Relaxed structures from a DFT study of an O vacancy near the interface of amorphous Al2O3 on amorphous In3GaZn2O8

They can include metastable forms and reference structures, such as a clean host or a free molecule. Learned potentials proposed many of the starting structures, and made any amorphous part.

A periodic cell (Al52Ga10In30O157Zn20, charge +2), relaxed in r2SCAN:
269
Lattice="11 0 0 0 11 0 0 0 26.1985" pbc="T T T"
O 0.275 9.994 0.18
O 7.521 9.439 0.301
O 5.418 7.066 0.394
In 8.16 3.506 0.462
In 2.496 3.725 0.694
Zn 3.559 0.341 0.796
Zn 6.961 0.216 0.88
Ga 5.663 5.242 1.046
O 9.153 5.173 0.975
In 3.423 7.45 1.046
O 1.312 7.684 1.07
In 9.388 9.063 1.086
O 5.983 3.192 1.177
O 3.801 5.2 1.423
In 0.041 6.004 1.401
Zn -0.001 2.384 1.647
O 9.135 2.202 1.709
O 3.244 9.647 1.702
O 3.264 2.029 1.922
Zn 1.313 9.688 1.932
O 0.968 3.964 2.251
O 9.449 7.445 2.386
O 5.827 0.098 2.458
O 0.836 0.758 2.551
O 8.827 10.503 2.555
O 6.492 5.7 2.699
Zn 8.428 5.709 2.72
In 5.296 2.104 2.826
O 3.928 7.273 3.103
Zn 4.118 5.211 3.426
Ga 10.287 0.059 3.531
Ga 2.304 1.517 3.475
Zn 8.86 2.724 3.544
In 4.283 9.46 3.534
O 0.574 6.497 3.572
O 0.22 9.407 3.588
O 7.146 1.973 3.933
O 9.423 4.509 4.003
Ga 10.195 7.705 4.104
O 4.716 3.552 4.204
O 6.142 8.925 4.212
In 7.254 10.7 4.166
O 3.566 0.388 4.251
In 0.639 4.434 4.316
Zn 2.311 7.122 4.25
O 10.041 1.507 4.593
In 6.418 6.896 4.578
O 2.641 5.295 4.815
O 1.763 2.586 4.867
O 8.541 7.136 4.991
O 2.942 8.726 5.164
Zn 1.172 9.482 5.332
O 8.88 10.184 5.536
In 6.325 2.897 5.628
O 6.857 5.01 5.678
O 10.854 8.088 5.87
Zn 4.319 0.527 6.029
O 6.364 0.515 5.992
In 8.957 5.007 6.068
In 3.154 3.905 6.187
O 5.112 6.897 6.226
O 0.097 4.848 6.303
In 9.157 1.059 6.476
Zn 1.187 1.594 6.508
O 4.532 2.391 6.617
O 8.136 2.972 6.76
In 8.897 8.429 6.822
O 1.197 10.661 6.803
Zn 0.39 6.57 7.067
In 3.87 8.263 7.059
Zn 5.849 5.485 7.314
O 10.629 1.953 7.523
O 4.307 10.313 7.579
O 2.127 2.849 7.708
O 9.357 6.452 7.652
O 1.781 7.781 7.827
O 7.144 8.779 7.894
In 6.427 10.805 8.01
O 4.176 4.724 8.09
Ga 0.912 9.486 8.16
O 8.353 0.574 8.397
In 3.999 2.575 8.705
O 10.16 9.185 8.748
In 7.78 2.801 8.864
O 6.818 4.9 8.945
O 5.951 1.728 8.97
In 0.377 3.041 9.075
O 4.371 8.014 9.145
Zn 8.669 5.621 9.275
O 9.448 3.87 9.693
Zn 2.292 7.544 9.774
In 6.542 8.089 9.751
O 1.79 9.681 9.778
In 3.908 10.114 9.768
O 3.258 1.098 9.987
In 4.827 5.259 10.068
In 9.288 0.118 10.177
O 6.043 10.107 10.221
O 1.847 3.764 10.339
Ga 10.157 8.096 10.308
O 10.864 1.39 10.4
O 8.5 7.248 10.399
Zn 1.492 0.446 10.646
O 0.53 6.941 10.55
O 4.629 3.296 10.738
O 7.966 1.718 10.903
Zn 5.983 1.86 11.015
O 3.227 6.379 11.033
O 6.012 6.606 11.202
Ga 2.963 2.768 11.541
O 9.897 9.553 11.51
In 1.45 5.374 11.752
In 9.255 2.981 11.896
O 3.683 9.514 11.907
Zn 7.879 6.532 12.19
Zn 5.577 10.348 12.244
O 2.124 1.271 12.311
In 4.487 7.525 12.344
O 10.859 4.078 12.385
O 7.931 4.623 12.53
O 5.428 1.138 12.718
O 2.895 4.141 12.765
O 6.16 8.709 12.922
O 10.063 1.446 13.327
Ga 9.982 9.02 13.301
O 8.676 7.709 13.542
Ga 0.866 1.415 13.61
In 2.549 9.566 13.672
O 0.679 8.47 13.779
O 1.017 5.756 13.919
Al 7.199 4.178 14.046
O 3.391 7.632 14.036
Al 0.183 4.251 14.074
O 5.528 3.658 14.164
Ga 6.021 1.761 14.337
O 7.758 2.532 14.368
Zn 3.748 4.271 14.389
O 1.214 2.934 14.619
O 1.433 0.009 14.663
In 7.201 8.886 14.664
Al 0.821 7.12 14.93
O 9.529 9.984 14.857
O 6.957 10.977 15.042
In 9.085 1.132 15.22
O 9.888 4.48 15.231
O 7.315 5.599 15.177
O 4.111 5.799 15.848
Al 8.997 5.899 15.788
O 10.219 7.223 15.836
Al 3.698 7.676 15.848
O 3.186 9.444 15.824
O 5.706 7.76 15.892
O 5.236 1.556 16.081
Al 5.83 5.899 16.235
O 1.969 6.9 16.234
O 3.123 3.548 16.305
Al 9.853 8.943 16.29
Al 1.404 2.622 16.358
Al 1.878 10.527 16.361
O 10.561 2.111 16.468
Al 6.432 0.396 16.721
Al 2.533 5.258 16.732
O 8.145 8.663 16.668
O 2.108 1.161 16.987
Al 10.13 3.749 17.018
O 0.354 9.647 16.988
O 7.899 1.354 17.131
Al 4.592 2.866 17.061
O 5.839 4.144 17.14
O 0.894 4.28 17.099
O 8.825 4.982 17.365
O 5.7 9.935 17.446
Al 6.628 8.242 17.498
O 6.633 6.42 17.804
O 3.945 7.777 17.881
Al 7.188 4.765 18.082
Al 4.15 9.48 18.206
O 2.571 10.219 18.261
O 2.716 5.352 18.515
O 4.139 2.074 18.592
Al 0.862 9.49 18.726
Al 2.507 1.104 18.813
Al 7.971 1.867 18.838
O 9.992 3.207 18.824
O 1.44 2.564 19.022
Al 1.331 4.354 19.083
Al 2.918 7.006 19.092
O 6.469 0.866 19.189
O 1.351 7.837 19.248
O 6.94 8.59 19.235
O 10.125 8.943 19.302
O 7.664 3.691 19.389
O 10.981 5.498 19.364
Al 10.868 1.794 19.538
O 0.723 0.122 19.564
O 9.276 0.903 19.563
Al 9.387 4.665 19.779
Al 10.58 7.21 19.774
O 8.781 6.435 19.88
O 4.624 9.581 19.927
Al 6.359 10.19 19.999
Al 4.929 1.52 20.104
Al 7.287 7.214 20.285
Al 9.436 10.28 20.255
O 3.215 0.804 20.551
O 6.02 5.989 20.722
O 3.588 6.732 20.737
O 1.798 4.338 20.96
O 7.868 10.177 21.019
O 5.756 2.75 21.142
O 0.365 1.836 21.313
Al 0.945 0.112 21.449
O 5.545 0.271 21.388
O 9.717 4.435 21.534
O 10.848 7.261 21.529
O 1.986 9.625 21.549
Al 3.813 10.235 21.499
Al 5.863 4.446 21.562
O 10.377 10.301 21.73
Al 2.847 5.51 21.752
Al 5.073 7.292 21.756
O 6.738 8.057 21.85
Al 1.288 3.056 22.088
Al 1.241 8.134 22.285
Al 6.446 1.521 22.402
O 4.2 4.51 22.385
Al 10.933 5.649 22.437
O 4.156 8.657 22.425
Al 7.514 9.486 22.6
O 8.075 2.237 22.738
O 1.765 6.452 22.752
O 7.052 4.776 22.881
Al 8.709 4.064 22.962
O 2.603 2.356 23.076
O 0.57 4.089 23.305
O 0.93 0.292 23.438
O 3.914 10.929 23.351
O 8.906 8.921 23.518
Al 10.349 10.051 23.463
O 6.882 10.944 23.506
Al 4.01 3.24 23.61
O 9.607 5.842 23.631
O 5.025 6.647 23.553
O 5.483 2.268 23.754
O 0.531 8.727 23.824
Al 2.537 0.773 23.9
Al 4.099 8.111 24.103
Al 6.435 5.791 24.224
Al 8.582 1.615 24.333
Al 9.158 7.352 24.391
Al 5.332 10.836 24.41
O 9.77 0.351 24.613
O 9.299 3.358 24.591
O 7.455 7.102 24.841
O 5.338 9.127 24.879
Al 0.031 3.822 24.966
O 2.744 8.049 25.196
Al 0.458 0.57 25.427
O 3.917 3.327 25.363
O 6.385 4.603 25.523
O 2.262 0.568 25.586
Al 5.623 2.559 25.64
Al 0.93 8.337 25.567
O 7.408 1.784 25.653
O 10.187 7.665 25.785
O 5.155 0.752 25.918
O 0.397 2.309 25.86
O 0.963 4.944 25.943
Al 6.497 8.216 25.851

A periodic cell (Al52Ga10In30O157Zn20, charge +2), relaxed in r2SCAN:
269
Lattice="11 0 0 0 11 0 0 0 26.1985" pbc="T T T"
O 0.304 10.036 0.23
O 7.531 9.476 0.293
In 8.205 3.525 0.436
O 5.411 7.097 0.372
In 2.517 3.719 0.701
Zn 3.599 0.323 0.77
Zn 6.961 0.258 0.839
O 9.167 5.203 0.991
Ga 5.681 5.263 1.041
In 3.414 7.435 1.126
In 9.398 9.095 1.102
O 5.999 3.209 1.158
O 1.287 7.713 1.15
O 3.819 5.202 1.436
In 0.056 6.008 1.433
O 9.154 2.219 1.705
Zn 0.022 2.371 1.655
O 3.26 9.653 1.733
O 3.278 2.011 1.914
Zn 1.326 9.713 1.975
O 0.988 3.956 2.274
O 5.839 0.117 2.421
O 9.45 7.471 2.408
O 0.851 0.763 2.585
O 8.846 10.514 2.584
O 6.494 5.721 2.697
Zn 8.431 5.729 2.729
In 5.323 2.115 2.798
O 3.935 7.258 3.162
Zn 4.123 5.192 3.441
Ga 2.33 1.519 3.486
Zn 8.864 2.718 3.542
Ga 10.306 0.064 3.557
O 0.567 6.493 3.614
O 0.234 9.415 3.639
In 4.269 9.453 3.574
O 7.152 1.962 3.941
O 9.418 4.505 4.006
Ga 10.193 7.716 4.128
O 4.716 3.526 4.194
O 6.146 8.928 4.194
In 7.256 10.701 4.156
O 3.558 0.368 4.279
In 0.633 4.422 4.328
Zn 2.305 7.111 4.303
O 10.037 1.506 4.618
In 6.409 6.901 4.585
O 2.645 5.279 4.827
O 1.763 2.571 4.885
O 8.534 7.13 5.01
O 2.941 8.71 5.219
Zn 1.173 9.475 5.384
In 6.31 2.88 5.629
O 8.859 10.166 5.564
O 6.841 4.998 5.667
O 10.844 8.081 5.907
O 6.354 0.49 5.999
Zn 4.316 0.501 6.054
In 8.946 4.997 6.064
In 3.128 3.887 6.203
O 0.091 4.833 6.315
O 5.145 6.929 6.27
In 9.139 1.043 6.487
Zn 1.167 1.577 6.518
O 4.513 2.376 6.61
O 8.123 2.958 6.758
In 8.88 8.412 6.848
O 1.188 10.647 6.862
Zn 0.379 6.554 7.083
In 3.867 8.248 7.124
Zn 5.851 5.472 7.312
O 10.609 1.952 7.531
O 4.3 10.3 7.623
O 2.111 2.828 7.73
O 9.348 6.429 7.663
O 1.772 7.755 7.874
O 7.156 8.75 7.974
In 6.427 10.764 8.018
O 4.157 4.715 8.067
Ga 0.908 9.463 8.211
O 8.347 0.558 8.414
In 3.987 2.542 8.693
O 10.156 9.154 8.798
O 5.937 1.7 8.936
In 7.774 2.775 8.859
O 6.813 4.832 8.921
In 0.36 3.011 9.091
O 4.362 8.011 9.223
Zn 8.633 5.594 9.26
O 9.432 3.851 9.729
Zn 2.26 7.511 9.825
O 1.796 9.654 9.831
In 3.925 10.114 9.838
In 6.538 8.112 9.862
O 3.225 1.095 10.012
In 4.793 5.223 10.037
In 9.242 0.075 10.21
Ga 10.135 8.04 10.336
O 6.057 10.146 10.261
O 10.82 1.357 10.427
O 1.799 3.712 10.389
O 8.481 7.184 10.433
O 0.512 6.899 10.616
Zn 1.453 0.42 10.658
O 4.611 3.269 10.706
O 7.945 1.702 10.918
Zn 5.957 1.769 10.943
O 3.19 6.312 11.06
O 5.993 6.495 11.177
Ga 2.976 2.693 11.527
O 9.802 9.484 11.542
In 1.432 5.298 11.822
In 9.254 2.975 11.875
O 3.733 9.502 11.951
Zn 7.84 6.412 12.175
O 2.102 1.22 12.331
In 4.469 7.47 12.318
O 10.806 4.093 12.479
Zn 5.606 10.318 12.467
O 5.298 1.173 12.638
O 7.957 4.565 12.709
O 6.247 8.551 12.745
O 2.86 4.021 12.806
O 10.036 1.442 13.332
Ga 9.944 8.909 13.308
Ga 0.855 1.429 13.619
O 8.702 7.504 13.602
In 2.501 9.562 13.62
O 0.672 8.405 13.685
O 3.36 7.602 14.007
O 1.042 5.663 14.057
Ga 5.906 1.832 14.217
O 5.564 3.729 14.201
Al 7.297 4.11 14.25
Al 0.067 4.237 14.191
Zn 3.74 4.311 14.386
O 7.687 2.395 14.515
In 7.194 8.687 14.571
O 1.315 10.953 14.62
O 1.026 2.875 14.74
O 6.452 10.639 14.66
O 9.411 9.911 14.816
Al 0.866 7.135 14.912
In 9.194 1.099 15.232
O 9.71 4.463 15.297
O 7.324 5.395 15.604
O 3.139 9.441 15.729
O 4.003 5.803 15.815
O 10.312 7.296 15.821
Al 3.634 7.684 15.824
Al 9.084 6.027 15.912
O 5.693 7.642 15.905
O 5.25 1.551 15.984
Al 6.225 0.11 16.334
O 3.039 3.558 16.28
O 1.948 6.971 16.272
Al 9.828 8.964 16.3
Al 1.869 10.542 16.297
Al 5.647 5.876 16.392
Al 1.318 2.648 16.498
O 8.139 8.403 16.606
O 10.476 2.086 16.716
Al 2.421 5.265 16.703
O 7.908 0.446 16.825
O 2.149 1.163 16.889
Al 4.53 2.849 16.965
O 0.326 9.725 16.963
O 0.779 4.348 17.091
Al 9.944 3.722 17.223
O 5.658 4.199 17.163
O 5.572 9.833 17.334
Al 6.571 8.275 17.437
Al 7.359 4.573 17.505
O 9.032 5.285 17.565
O 8.056 3.016 17.811
O 3.964 7.761 17.879
O 6.653 6.316 17.992
O 2.61 10.266 18.205
Al 7.935 1.342 18.345
Al 4.137 9.453 18.292
O 4.212 2.067 18.49
O 2.685 5.351 18.469
Al 2.583 1.144 18.737
Al 0.898 9.612 18.688
O 1.478 2.579 18.821
O 6.48 0.69 19.123
O 10.238 3.519 19.099
Al 1.27 4.373 19.06
Al 2.886 6.993 19.055
O 6.843 8.562 19.192
O 1.46 8.023 19.265
O 10.18 9.042 19.284
O 9.328 0.92 19.351
O 0.771 0.21 19.536
Al 10.895 1.868 19.47
O 0.214 5.793 19.464
Al 7.171 6.904 19.668
Al 9.703 5.019 19.881
Al 10.771 7.454 19.911
Al 5.085 1.581 19.981
O 8.841 6.565 19.966
O 4.554 9.571 20.02
Al 6.333 10.032 20.227
Al 9.466 10.362 20.218
O 3.329 0.947 20.449
O 3.598 6.706 20.676
O 6.076 6.145 20.846
O 1.853 4.279 20.91
O 5.979 2.913 20.965
O 7.941 10.204 21.004
O 0.377 1.918 21.243
Al 0.901 0.209 21.431
O 5.598 0.426 21.372
Al 3.767 10.458 21.43
O 2.024 9.848 21.52
Al 5.9 4.556 21.626
O 9.815 4.607 21.592
O 0.076 7.442 21.643
Al 2.87 5.476 21.697
O 10.362 10.411 21.715
Al 4.965 7.444 21.768
O 6.199 8.712 21.902
Al 1.302 3.081 22.094
Al 6.533 1.661 22.33
O 4.24 4.524 22.37
Al 1.662 8.207 22.402
Al 0.055 5.784 22.548
O 3.565 8.369 22.598
Al 7.536 9.594 22.61
O 8.169 2.313 22.715
O 1.831 6.34 22.804
O 7.14 4.82 22.907
O 2.644 2.349 23.046
Al 8.815 4.128 22.999
O 0.594 4.076 23.335
O 3.966 10.916 23.259
O 0.926 0.385 23.419
Al 10.417 10.034 23.426
O 6.992 0.084 23.53
O 5.131 6.69 23.544
O 8.939 8.921 23.462
Al 4.018 3.267 23.6
O 5.531 2.362 23.678
O 9.692 5.891 23.712
Al 2.573 0.75 23.853
O 0.698 8.812 23.866
Al 6.508 5.824 24.238
Al 4.095 8.005 24.229
Al 8.57 1.565 24.296
Al 5.384 10.854 24.339
Al 9.187 7.401 24.41
O 9.794 0.327 24.606
O 9.339 3.362 24.627
O 5.346 9.147 24.826
O 7.496 7.147 24.866
Al 0.072 3.808 24.991
O 2.763 7.973 25.336
Al 0.494 0.568 25.403
O 3.942 3.344 25.35
O 2.313 0.501 25.535
O 6.418 4.634 25.528
O 7.425 1.813 25.641
Al 5.654 2.593 25.608
Al 0.959 8.381 25.628
O 5.163 0.779 25.838
O 10.21 7.746 25.788
Al 6.5 8.257 25.846
O 0.476 2.299 25.882
O 0.982 4.944 25.977

A periodic cell (Al52Ga10In30O157Zn20), relaxed in r2SCAN:
269
Lattice="11 0 0 0 11 0 0 0 26.1985" pbc="T T T"
O 7.53 9.477 0.249
O 0.32 10.062 0.208
In 8.224 3.521 0.412
O 5.529 7.163 0.626
In 2.542 3.748 0.659
Zn 6.932 0.242 0.818
Zn 3.586 0.34 0.779
O 9.212 5.185 1.016
Ga 5.72 5.274 1.06
In 3.454 7.456 1.107
In 9.385 9.102 1.085
O 5.963 3.189 1.159
O 1.302 7.729 1.157
O 3.843 5.22 1.426
In 0.079 6.025 1.426
Zn 0.035 2.413 1.631
O 9.167 2.238 1.715
O 3.264 9.673 1.74
O 3.282 2.035 1.917
Zn 1.328 9.713 1.96
O 1.023 3.977 2.27
O 5.845 0.111 2.432
O 9.443 7.489 2.416
O 0.856 0.786 2.565
O 8.85 10.516 2.576
Zn 8.453 5.727 2.73
In 5.322 2.117 2.805
O 6.519 5.637 2.763
O 3.924 7.266 3.167
Zn 4.127 5.195 3.43
Ga 10.32 0.086 3.519
Ga 2.332 1.536 3.476
Zn 8.864 2.73 3.542
O 0.569 6.509 3.619
O 0.244 9.437 3.638
In 4.28 9.454 3.573
O 7.156 1.968 3.944
O 9.439 4.506 4.022
Ga 10.194 7.733 4.13
O 4.711 3.53 4.21
O 6.153 8.921 4.207
In 7.264 10.699 4.155
O 3.551 0.374 4.274
In 0.648 4.435 4.323
Zn 2.308 7.124 4.304
O 10.042 1.505 4.606
In 6.423 6.89 4.588
O 2.656 5.291 4.83
O 1.77 2.58 4.887
O 8.545 7.133 5.022
O 2.95 8.72 5.229
Zn 1.183 9.491 5.383
In 6.317 2.878 5.637
O 8.851 10.163 5.573
O 6.857 4.996 5.689
O 10.854 8.097 5.907
O 6.342 0.485 5.984
Zn 4.309 0.5 6.05
In 8.965 4.991 6.075
In 3.15 3.895 6.2
O 0.116 4.846 6.313
O 5.156 6.928 6.277
In 9.174 1.043 6.48
Zn 1.185 1.595 6.527
O 4.516 2.374 6.615
O 8.139 2.95 6.748
In 8.887 8.413 6.862
O 1.186 10.662 6.867
Zn 0.395 6.569 7.077
In 3.893 8.258 7.136
Zn 5.872 5.482 7.328
O 10.623 1.994 7.521
O 4.299 10.301 7.612
O 2.129 2.844 7.737
O 9.372 6.428 7.664
O 1.796 7.761 7.875
O 7.17 8.735 8.003
In 6.435 10.756 8.001
O 4.18 4.719 8.079
Ga 0.944 9.473 8.222
O 8.368 0.543 8.38
In 4.003 2.547 8.706
O 10.186 9.153 8.789
O 5.958 1.715 8.904
In 7.794 2.77 8.854
O 6.842 4.819 8.918
In 0.393 3.028 9.106
Zn 8.647 5.598 9.262
O 4.38 8.037 9.252
O 9.456 3.851 9.709
Zn 2.296 7.502 9.822
O 1.816 9.654 9.847
In 6.576 8.178 9.945
In 3.955 10.111 9.871
O 3.261 1.078 9.996
In 4.838 5.199 10.057
In 9.285 0.068 10.166
O 6.077 10.226 10.191
Ga 10.174 8.048 10.34
O 10.862 1.349 10.385
O 1.852 3.742 10.395
O 8.518 7.201 10.415
O 0.544 6.899 10.617
Zn 1.503 0.443 10.67
O 4.646 3.244 10.72
Zn 5.97 1.612 10.91
O 7.968 1.661 10.869
O 3.218 6.306 11.059
O 6.033 6.485 11.161
O 9.876 9.516 11.513
Ga 3.017 2.756 11.574
In 9.251 2.937 11.855
In 1.442 5.309 11.852
O 3.738 9.532 12.006
Zn 7.896 6.372 12.144
O 2.116 1.298 12.322
In 4.502 7.475 12.297
O 10.858 3.998 12.429
O 7.979 4.521 12.604
O 6.265 8.583 12.644
O 5.312 1.236 12.677
Zn 5.522 10.352 12.781
O 2.92 4.089 12.853
O 10.025 1.391 13.292
Ga 9.933 8.965 13.293
O 8.713 7.568 13.484
Ga 0.844 1.437 13.6
In 2.465 9.463 13.643
O 0.632 8.376 13.73
O 0.909 5.664 14.02
O 3.414 7.526 14.003
Ga 5.896 2.057 14.189
O 5.693 3.903 14.24
Al 10.965 4.218 14.157
Al 7.537 4.212 14.286
Zn 3.862 4.497 14.374
O 7.709 2.407 14.453
In 7.135 8.502 14.562
O 1.319 10.946 14.572
O 0.946 2.878 14.733
O 6.346 10.451 14.658
O 9.417 9.923 14.811
Al 0.753 7.089 14.951
O 9.455 4.475 15.054
In 9.146 1.069 15.204
O 7.293 5.721 15.334
O 3.067 9.386 15.719
Al 3.654 7.637 15.848
O 5.252 1.584 15.916
O 4.069 5.773 15.912
O 10.207 7.253 15.859
O 5.622 7.697 15.925
Al 8.972 5.964 15.962
O 1.932 6.889 16.218
Al 6.139 0.07 16.271
O 3.026 3.531 16.282
Al 9.764 8.962 16.3
Al 1.822 10.526 16.265
Al 5.798 5.854 16.402
Al 1.239 2.645 16.491
O 8.078 8.488 16.615
O 10.397 2.054 16.681
Al 2.392 5.197 16.689
O 7.821 0.394 16.783
O 2.07 1.145 16.869
O 0.283 9.724 16.937
Al 4.57 2.893 16.951
O 0.662 4.318 17.029
O 5.77 4.196 17.233
Al 9.755 3.576 17.36
O 5.481 9.871 17.388
O 8.886 5.165 17.538
Al 6.53 8.312 17.471
O 8.043 2.881 17.825
O 3.849 7.765 17.865
O 6.602 6.475 17.957
O 2.579 10.271 18.222
Al 7.908 1.228 18.336
Al 7.26 4.44 18.263
Al 4.076 9.419 18.342
O 4.216 2.052 18.445
O 2.544 5.312 18.448
Al 2.558 1.153 18.693
Al 0.82 9.631 18.675
O 1.435 2.576 18.805
Al 2.698 6.975 18.941
Al 1.088 4.379 19.049
O 6.46 0.634 19.174
O 10.217 3.5 19.154
O 1.317 8.017 19.173
O 6.813 8.603 19.239
O 10.123 9.097 19.273
O 9.315 0.892 19.362
O 0.026 5.779 19.426
Al 10.88 1.855 19.521
O 0.758 0.207 19.568
Al 7.177 6.875 19.659
Al 9.43 5.046 19.895
Al 10.639 7.453 19.902
Al 5.065 1.585 19.964
O 8.873 6.796 20.036
O 4.508 9.39 20.142
Al 6.356 10.042 20.285
Al 9.452 10.366 20.265
O 3.337 0.917 20.391
O 3.415 6.795 20.547
O 1.793 4.334 20.896
O 5.927 6.399 20.853
O 5.885 2.877 20.984
O 7.942 10.243 21.08
O 0.406 1.916 21.272
Al 4.795 7.795 21.296
O 5.539 0.403 21.387
Al 5.994 4.666 21.383
Al 0.915 0.203 21.462
Al 3.766 10.523 21.474
O 9.786 4.649 21.601
Al 2.878 5.527 21.638
O 0.102 7.454 21.619
O 2.053 9.851 21.556
O 10.379 10.41 21.744
O 6.135 8.802 21.973
Al 1.325 3.117 22.084
O 4.29 4.6 22.225
Al 6.472 1.7 22.321
Al 1.656 8.178 22.393
Al 0.051 5.776 22.51
O 3.584 8.272 22.587
O 8.132 2.303 22.695
Al 7.513 9.598 22.663
O 7.118 4.864 22.835
O 1.829 6.324 22.803
O 2.71 2.425 23.013
Al 8.768 4.111 22.955
O 0.583 4.065 23.327
O 3.943 10.929 23.295
O 0.969 0.425 23.443
Al 10.405 10.014 23.442
Al 4.082 3.412 23.536
O 8.93 8.916 23.485
O 6.974 0.098 23.57
O 5.539 2.414 23.694
O 9.747 5.899 23.746
Al 2.605 0.863 23.883
O 0.697 8.814 23.864
O 4.949 6.426 24.089
Al 4.09 7.899 24.216
Al 8.518 1.533 24.273
Al 6.502 5.766 24.254
Al 9.19 7.389 24.421
Al 5.365 10.797 24.358
O 9.789 0.333 24.581
O 9.297 3.371 24.598
O 5.328 9.093 24.826
O 7.497 7.121 24.855
Al 0.03 3.85 24.966
O 3.961 3.391 25.314
O 2.764 8.037 25.349
Al 0.493 0.606 25.371
O 2.313 0.619 25.562
Al 5.645 2.587 25.602
O 6.549 4.607 25.589
Al 0.97 8.402 25.626
O 7.421 1.791 25.658
O 5.149 0.765 25.834
O 10.215 7.762 25.801
Al 6.496 8.218 25.84
O 0.415 2.331 25.863
O 0.98 4.954 25.967
